Relaxed structures from a DFT study of gaseous TaCl3(NEtMe); name: trichloro(ethylmethylamido)tantalum

They can include metastable forms and fragments. An ion may have rearranged or come apart. Learned potentials proposed many of the starting structures.

The neutral form of TaCl3(NEtMe) (3 C, 3 Cl, 8 H, 1 N and 1 Ta atoms, doublet), relaxed in ωB97X-D3(BJ):
16
pbc="F F F"
Ta -1.473 0.9 0.702
Cl -2.238 -0.227 2.551
Cl -3.207 0.679 -0.813
Cl -0.684 2.891 1.577
C 0.68 -1.741 0.906
C 0.971 -0.812 -0.261
N 0.036 0.299 -0.324
C 0.258 1.236 -1.421
H 0.747 -1.208 1.867
H -0.33 -2.174 0.829
H 1.405 -2.568 0.924
H 1.997 -0.407 -0.181
H 0.924 -1.37 -1.215
H 1.249 1.716 -1.343
H 0.158 0.737 -2.4
H -0.495 2.048 -1.396

The cation of TaCl3(NEtMe) (3 C, 3 Cl, 8 H, 1 N and 1 Ta atoms, charge +1, singlet), relaxed in ωB97X-D3(BJ):
16
pbc="F F F"
Ta 0.095 1.536 -1.363
Cl -0.5 3.431 -0.325
Cl -0.908 1.37 -3.335
Cl 2.323 1.401 -1.577
C 1.165 -0.946 1.254
C 0.231 0.218 0.966
N -0.49 0.091 -0.326
C -1.428 -1.021 -0.475
H 1.72 -0.75 2.184
H 1.892 -1.082 0.44
H 0.606 -1.882 1.392
H 0.82 1.164 0.944
H -0.522 0.373 1.757
H -1.96 -0.932 -1.431
H -0.887 -1.977 -0.453
H -2.158 -0.995 0.349

The anion of TaCl3(NEtMe) (3 C, 3 Cl, 8 H, 1 N and 1 Ta atoms, charge -1, singlet), relaxed in ωB97X-D3(BJ):
16
pbc="F F F"
Ta -1.486 0.981 0.677
Cl -2.911 0.609 2.541
Cl -3.091 0.08 -0.861
Cl -0.245 2.682 1.822
C 0.769 -1.8 0.823
C 1.008 -0.814 -0.312
N 0.064 0.268 -0.287
C 0.195 1.249 -1.34
H 0.849 -1.293 1.797
H -0.245 -2.223 0.759
H 1.504 -2.622 0.784
H 2.043 -0.413 -0.247
H 0.945 -1.346 -1.287
H 1.156 1.798 -1.297
H 0.049 0.817 -2.349
H -0.605 2.027 -1.223

The neutral form of TaCl2(NEtMe) (3 C, 2 Cl, 8 H, 1 N and 1 Ta atoms, singlet), relaxed in ωB97X-D3(BJ):
15
pbc="F F F"
Ta -0.245 0.791 1.807
Cl -2.473 1.096 2.165
Cl 1.282 1.622 3.295
C -1.59 0.123 -1.209
C -0.149 -0.348 -1.094
N 0.418 -0.082 0.22
C 1.788 -0.567 0.385
H -1.672 1.203 -1.003
H -2.244 -0.413 -0.503
H -1.971 -0.058 -2.225
H -0.087 -1.433 -1.294
H 0.477 0.153 -1.855
H 2.159 -0.355 1.403
H 2.47 -0.074 -0.33
H 1.837 -1.659 0.238

The cation of TaCl2(NEtMe) (3 C, 2 Cl, 8 H, 1 N and 1 Ta atoms, charge +1, doublet), relaxed in ωB97X-D3(BJ):
15
pbc="F F F"
Ta -0.255 0.8 1.785
Cl -2.357 1.528 1.893
Cl 1.081 1.066 3.556
C -1.621 0.057 -1.172
C -0.169 -0.372 -1.063
N 0.44 -0.046 0.24
C 1.854 -0.463 0.346
H -1.736 1.149 -1.069
H -2.256 -0.448 -0.427
H -2.008 -0.215 -2.164
H -0.069 -1.461 -1.203
H 0.445 0.117 -1.838
H 2.278 -0.202 1.328
H 2.446 0.044 -0.431
H 1.927 -1.553 0.217

The anion of TaCl2(NEtMe) (3 C, 2 Cl, 8 H, 1 N and 1 Ta atoms, charge -1, doublet), relaxed in ωB97X-D3(BJ):
15
pbc="F F F"
Ta 2.308 -0.602 -0.121
Cl 3.1 -1.423 -2.178
Cl 2.689 -0.211 2.174
C -1.465 -0.446 1.105
C -0.723 -0.747 -0.202
N 0.457 0.074 -0.411
C 0.156 1.442 -0.78
H -2.327 -1.124 1.235
H -1.845 0.588 1.134
H -0.781 -0.58 1.959
H -1.42 -0.637 -1.062
H -0.397 -1.801 -0.19
H 1.096 1.979 -0.982
H -0.471 1.488 -1.697
H -0.378 1.998 0.017
